Relaxed structures: P-4m2 InGaSb2(100) [zincblende (110)] on Pn-3m SiC2N4(100)

3 cells of InGaSb2(100) on 2 of SiC2N4(100), with [001] along [010]; the film is strained by +3.9% and −0.4% in the plane and −1.4% along its normal. The learned potential PET-MAD placed the film on the substrate, for up to three pairs of terminations. DFT then relaxed up to 6 Å on each side of the interface, with the rest of the substrate held and the rest of the film rigid, and the same atoms of each slab alone.

The interface (24 C, 15 Ga, 15 In, 48 N, 30 Sb and 12 Si atoms), relaxed in r2SCAN+rVV10:
144
Lattice="6.6394 0 0 0 13.2788 0 0 0 53.76" pbc="T T F"
N 6.25 0.354 7.011
N 6.25 6.994 7.011
C 5.962 1.147 7.822
C 5.962 7.787 7.822
N 5.722 2.094 8.691
N 5.722 8.734 8.691
Si 4.474 2.384 9.642
Si 4.474 9.023 9.642
N 3.151 1.415 9.873
N 3.151 8.054 9.873
C 2.099 1.264 10.465
N 4.364 3.817 10.501
C 2.099 7.904 10.465
N 4.364 10.457 10.501
C 5.108 4.778 10.645
C 5.108 11.418 10.645
N 5.747 5.762 10.83
N 5.747 12.401 10.83
N 1.057 1.089 11.02
N 1.057 7.728 11.02
Si 0.055 0.045 11.901
Si 0.055 6.684 11.901
N 5.674 0.966 12.83
N 0.966 5.674 12.83
N 5.674 7.605 12.83
N 0.966 12.313 12.83
C 4.98 1.66 13.524
C 1.66 4.98 13.524
C 4.98 8.299 13.524
C 1.66 11.619 13.524
N 4.286 2.354 14.218
N 2.354 4.286 14.218
N 4.286 8.993 14.218
N 2.354 10.925 14.218
Si 3.32 3.32 15.184
Si 3.32 9.959 15.184
N 2.354 2.354 16.15
N 4.286 4.286 16.15
N 2.354 8.993 16.15
N 4.286 10.925 16.15
C 1.66 1.66 16.844
C 4.98 4.98 16.844
C 1.66 8.299 16.844
C 4.98 11.619 16.844
N 0.966 0.966 17.538
N 5.674 5.674 17.538
N 0.966 7.605 17.538
N 5.674 12.313 17.538
Si 0 0 18.504
Si 0 6.639 18.504
N 5.674 0.966 19.47
N 0.966 5.674 19.47
N 5.674 7.605 19.47
N 0.966 12.313 19.47
C 4.98 1.66 20.164
C 1.66 4.98 20.164
C 4.98 8.299 20.164
C 1.66 11.619 20.164
N 4.286 2.354 20.858
N 2.354 4.286 20.858
N 4.286 8.993 20.858
N 2.354 10.925 20.858
Si 3.423 3.416 21.798
Si 3.41 10.053 21.825
N 4.479 4.47 22.57
N 4.455 11.116 22.611
N 2.542 2.513 22.911
C 5.281 5.25 22.986
N 2.555 9.181 22.996
C 4.834 12.139 23.119
C 1.423 2.279 23.275
N 6.065 6.094 23.381
N 5.21 13.184 23.604
N 0.301 2.04 23.686
C 1.886 8.498 23.717
N 1.843 5.169 24.418
Si 6.513 0.574 24.459
N 1.217 7.855 24.511
N 1.142 12.751 24.474
Si 0.59 6.275 24.603
C 2.526 4.417 25.108
C 2.126 12.453 25.153
N 3.191 3.6 25.677
N 3.087 12.06 25.736
Sb 6.085 10.22 26.509
Sb 5.769 1.169 26.865
Sb 5.99 5.847 26.868
Ga 4.503 3.525 27.019
Ga 4.352 12.132 27.145
Ga 4.783 8.166 27.424
In 1.116 1.287 28.93
In 0.937 10.187 28.937
In 1.184 5.722 29.055
Sb 2.801 8.031 29.15
Sb 2.907 3.498 29.153
Sb 2.776 12.313 29.237
Sb 5.994 1.307 31.207
Sb 5.972 5.742 31.233
Ga 4.447 3.507 31.326
Ga 4.423 7.965 31.308
Sb 5.95 10.166 31.263
Ga 4.422 12.382 31.325
In 1.092 1.318 33.472
Sb 2.853 3.532 33.469
In 1.092 5.744 33.472
Sb 2.853 7.959 33.469
In 1.092 10.17 33.472
Sb 2.853 12.385 33.469
Sb 5.944 1.319 35.661
Ga 4.408 3.532 35.66
Sb 5.944 5.745 35.661
Ga 4.408 7.958 35.66
Sb 5.944 10.171 35.661
Ga 4.408 12.384 35.66
In 1.092 1.318 37.853
Sb 2.853 3.532 37.85
In 1.092 5.744 37.853
Sb 2.853 7.959 37.85
In 1.092 10.17 37.853
Sb 2.853 12.385 37.85
Sb 5.944 1.319 40.042
Ga 4.408 3.532 40.041
Sb 5.944 5.745 40.042
Ga 4.408 7.958 40.041
Sb 5.944 10.171 40.042
Ga 4.408 12.384 40.041
In 1.092 1.318 42.233
Sb 2.853 3.532 42.231
In 1.092 5.744 42.233
Sb 2.853 7.959 42.231
In 1.092 10.17 42.233
Sb 2.853 12.385 42.231
Sb 5.894 1.315 44.419
Sb 5.894 5.742 44.419
Sb 5.894 10.168 44.419
Ga 4.364 3.528 44.468
Ga 4.364 7.955 44.468
Ga 4.364 12.381 44.468
In 1.54 1.31 46.02
In 1.54 5.737 46.02
In 1.54 10.163 46.02
Sb 3.031 3.523 46.785
Sb 3.031 7.949 46.785
Sb 3.031 12.375 46.785

The strained slab of P-4m2 InGaSb2(100) [zincblende (110)] alone (15 Ga, 15 In and 30 Sb atoms), relaxed in r2SCAN+rVV10:
60
Lattice="6.6394 0 0 0 13.2788 0 0 0 33.6" pbc="T T F"
Sb 6.069 1.328 6.713
Sb 6.072 5.754 6.713
Sb 6.071 10.18 6.713
Ga 4.866 3.542 7.574
Ga 4.866 7.967 7.573
Ga 4.865 12.392 7.573
In 1.052 1.329 9.065
In 1.053 5.755 9.064
In 1.053 10.181 9.064
Sb 2.816 3.541 9.248
Sb 2.816 7.969 9.247
Sb 2.815 12.394 9.248
Sb 5.97 1.326 11.346
Sb 5.971 5.753 11.345
Sb 5.971 10.179 11.345
Ga 4.424 3.54 11.411
Ga 4.424 7.966 11.41
Ga 4.423 12.392 11.41
In 1.089 1.321 13.574
Sb 2.851 3.536 13.571
In 1.089 5.747 13.574
Sb 2.851 7.962 13.571
In 1.089 10.174 13.574
Sb 2.851 12.389 13.571
Sb 5.942 1.322 15.763
Ga 4.406 3.535 15.762
Sb 5.942 5.748 15.763
Ga 4.406 7.961 15.762
Sb 5.942 10.175 15.763
Ga 4.406 12.388 15.762
In 1.089 1.321 17.954
Sb 2.851 3.536 17.952
In 1.089 5.747 17.954
Sb 2.851 7.962 17.952
In 1.089 10.174 17.954
Sb 2.851 12.389 17.952
Sb 5.942 1.322 20.144
Ga 4.406 3.535 20.142
Sb 5.942 5.748 20.144
Ga 4.406 7.961 20.142
Sb 5.942 10.175 20.144
Ga 4.406 12.388 20.142
In 1.089 1.321 22.335
Sb 2.851 3.536 22.332
In 1.089 5.747 22.335
Sb 2.851 7.962 22.332
In 1.089 10.174 22.335
Sb 2.851 12.389 22.332
Sb 5.892 1.319 24.52
Sb 5.892 5.745 24.52
Sb 5.892 10.172 24.52
Ga 4.362 3.532 24.57
Ga 4.362 7.958 24.57
Ga 4.362 12.385 24.57
In 1.538 1.314 26.122
In 1.538 5.74 26.122
In 1.538 10.167 26.122
Sb 3.028 3.526 26.887
Sb 3.028 7.953 26.887
Sb 3.028 12.379 26.887

The interface (24 C, 15 Ga, 15 In, 48 N, 30 Sb and 12 Si atoms), relaxed in r2SCAN+rVV10:
144
Lattice="6.6394 0 0 0 13.2788 0 0 0 53.76" pbc="T T F"
N 6.25 0.354 6.903
N 6.25 6.994 6.903
C 5.962 1.147 7.714
C 5.962 7.787 7.714
N 5.722 2.094 8.582
N 5.722 8.734 8.582
Si 4.474 2.384 9.533
Si 4.474 9.023 9.533
N 3.151 1.415 9.764
N 3.151 8.054 9.764
C 2.099 1.264 10.356
N 4.364 3.817 10.392
C 2.099 7.904 10.356
N 4.364 10.457 10.392
C 5.108 4.778 10.537
C 5.108 11.418 10.537
N 5.747 5.762 10.721
N 5.747 12.401 10.721
N 1.057 1.089 10.911
N 1.057 7.728 10.911
Si 0.055 0.045 11.793
Si 0.055 6.684 11.793
N 5.674 0.966 12.722
N 0.966 5.674 12.722
N 5.674 7.605 12.722
N 0.966 12.313 12.722
C 4.98 1.66 13.416
C 1.66 4.98 13.416
C 4.98 8.299 13.416
C 1.66 11.619 13.416
N 4.286 2.354 14.11
N 2.354 4.286 14.11
N 4.286 8.993 14.11
N 2.354 10.925 14.11
Si 3.32 3.32 15.076
Si 3.32 9.959 15.076
N 2.354 2.354 16.041
N 4.286 4.286 16.041
N 2.354 8.993 16.041
N 4.286 10.925 16.041
C 1.66 1.66 16.735
C 4.98 4.98 16.735
C 1.66 8.299 16.735
C 4.98 11.619 16.735
N 0.966 0.966 17.429
N 5.674 5.674 17.429
N 0.966 7.605 17.429
N 5.674 12.313 17.429
Si 0 0 18.395
Si 0 6.639 18.395
N 5.674 0.966 19.361
N 0.966 5.674 19.361
N 5.674 7.605 19.361
N 0.966 12.313 19.361
C 4.98 1.66 20.055
C 1.66 4.98 20.055
C 4.98 8.299 20.055
C 1.66 11.619 20.055
N 4.286 2.354 20.749
N 2.354 4.286 20.749
N 4.286 8.993 20.749
N 2.354 10.925 20.749
Si 3.313 3.309 21.697
Si 3.339 9.981 21.724
N 2.311 2.299 22.586
N 4.344 10.984 22.634
N 4.293 4.275 22.669
N 2.4 9.036 22.77
C 1.249 2.072 23.093
C 5.021 5.134 23.068
C 4.707 11.98 23.198
N 5.726 6.042 23.477
C 1.748 8.369 23.524
N 0.174 1.828 23.615
N 5.063 12.991 23.768
N 1.605 5.025 24.199
N 1.081 7.735 24.325
N 1.107 12.581 24.313
Si 6.472 0.377 24.451
Si 0.427 6.177 24.512
C 2.244 4.211 24.873
C 1.996 12.031 24.968
N 2.859 3.345 25.421
N 2.856 11.414 25.526
Sb 6.247 10.014 26.641
Sb 5.805 0.961 26.899
In 4.342 3.339 26.908
Sb 5.994 5.662 26.87
In 4.224 11.871 27.09
In 4.515 8.007 27.35
Ga 0.901 1.086 28.974
Sb 2.458 3.302 29.023
Ga 0.944 5.51 29.037
Ga 0.733 9.997 29.044
Sb 2.339 7.805 29.06
Sb 2.356 12.129 29.138
Sb 5.984 1.108 31.202
In 4.196 3.299 31.249
Sb 5.972 5.518 31.211
In 4.187 7.724 31.237
Sb 5.921 9.948 31.28
In 4.198 12.19 31.264
Ga 0.869 1.098 33.431
Sb 2.405 3.311 33.433
Ga 0.869 5.524 33.431
Sb 2.405 7.737 33.433
Ga 0.869 9.95 33.431
Sb 2.405 12.164 33.433
Sb 5.954 1.099 35.621
In 4.192 3.31 35.624
Sb 5.954 5.525 35.621
In 4.192 7.737 35.624
Sb 5.954 9.951 35.621
In 4.192 12.163 35.624
Ga 0.869 1.098 37.812
Sb 2.405 3.311 37.813
Ga 0.869 5.524 37.812
Sb 2.405 7.737 37.813
Ga 0.869 9.95 37.812
Sb 2.405 12.164 37.813
Sb 5.954 1.099 40.002
In 4.192 3.31 40.005
Sb 5.954 5.525 40.002
In 4.192 7.737 40.005
Sb 5.954 9.951 40.002
In 4.192 12.163 40.005
Ga 0.869 1.098 42.193
Sb 2.405 3.311 42.194
Ga 0.869 5.524 42.193
Sb 2.405 7.737 42.194
Ga 0.869 9.95 42.193
Sb 2.405 12.164 42.194
Sb 5.892 1.098 44.331
Sb 5.892 5.525 44.331
Sb 5.892 9.951 44.331
In 4.119 3.312 44.485
In 4.119 7.738 44.485
In 4.119 12.165 44.485
Ga 1.299 1.092 45.99
Ga 1.299 5.518 45.99
Ga 1.299 9.944 45.99
Sb 2.507 3.304 46.843
Sb 2.507 7.73 46.843
Sb 2.507 12.157 46.843

The strained slab of P-4m2 InGaSb2(100) [zincblende (110)] alone (15 Ga, 15 In and 30 Sb atoms), relaxed in r2SCAN+rVV10:
60
Lattice="6.6394 0 0 0 13.2788 0 0 0 33.6" pbc="T T F"
Sb 6.144 1.084 6.723
Sb 6.145 5.51 6.723
Sb 6.144 9.937 6.723
In 4.633 3.297 7.463
In 4.633 7.723 7.462
In 4.633 12.149 7.464
Ga 0.816 1.083 9.044
Ga 0.816 5.509 9.044
Ga 0.816 9.935 9.044
Sb 2.358 3.296 9.069
Sb 2.358 7.722 9.069
Sb 2.357 12.149 9.069
Sb 5.951 1.078 11.28
In 4.175 3.292 11.273
Sb 5.951 5.505 11.28
In 4.176 7.718 11.274
Sb 5.951 9.931 11.28
In 4.175 12.144 11.273
Ga 0.859 1.071 13.467
Sb 2.395 3.284 13.469
Ga 0.859 5.497 13.467
Sb 2.395 7.71 13.469
Ga 0.859 9.923 13.467
Sb 2.395 12.137 13.469
Sb 5.944 1.072 15.657
In 4.182 3.283 15.66
Sb 5.944 5.498 15.657
In 4.182 7.71 15.66
Sb 5.944 9.924 15.657
In 4.182 12.136 15.66
Ga 0.859 1.071 17.848
Sb 2.395 3.284 17.849
Ga 0.859 5.497 17.848
Sb 2.395 7.71 17.849
Ga 0.859 9.923 17.848
Sb 2.395 12.137 17.849
Sb 5.944 1.072 20.038
In 4.182 3.283 20.04
Sb 5.944 5.498 20.038
In 4.182 7.71 20.04
Sb 5.944 9.924 20.038
In 4.182 12.136 20.04
Ga 0.859 1.071 22.229
Sb 2.395 3.284 22.23
Ga 0.859 5.497 22.229
Sb 2.395 7.71 22.23
Ga 0.859 9.923 22.229
Sb 2.395 12.137 22.23
Sb 5.882 1.071 24.367
Sb 5.882 5.498 24.367
Sb 5.882 9.924 24.367
In 4.109 3.285 24.521
In 4.109 7.711 24.521
In 4.109 12.138 24.521
Ga 1.289 1.065 26.026
Ga 1.289 5.491 26.026
Ga 1.289 9.917 26.026
Sb 2.497 3.277 26.878
Sb 2.497 7.703 26.878
Sb 2.497 12.13 26.878
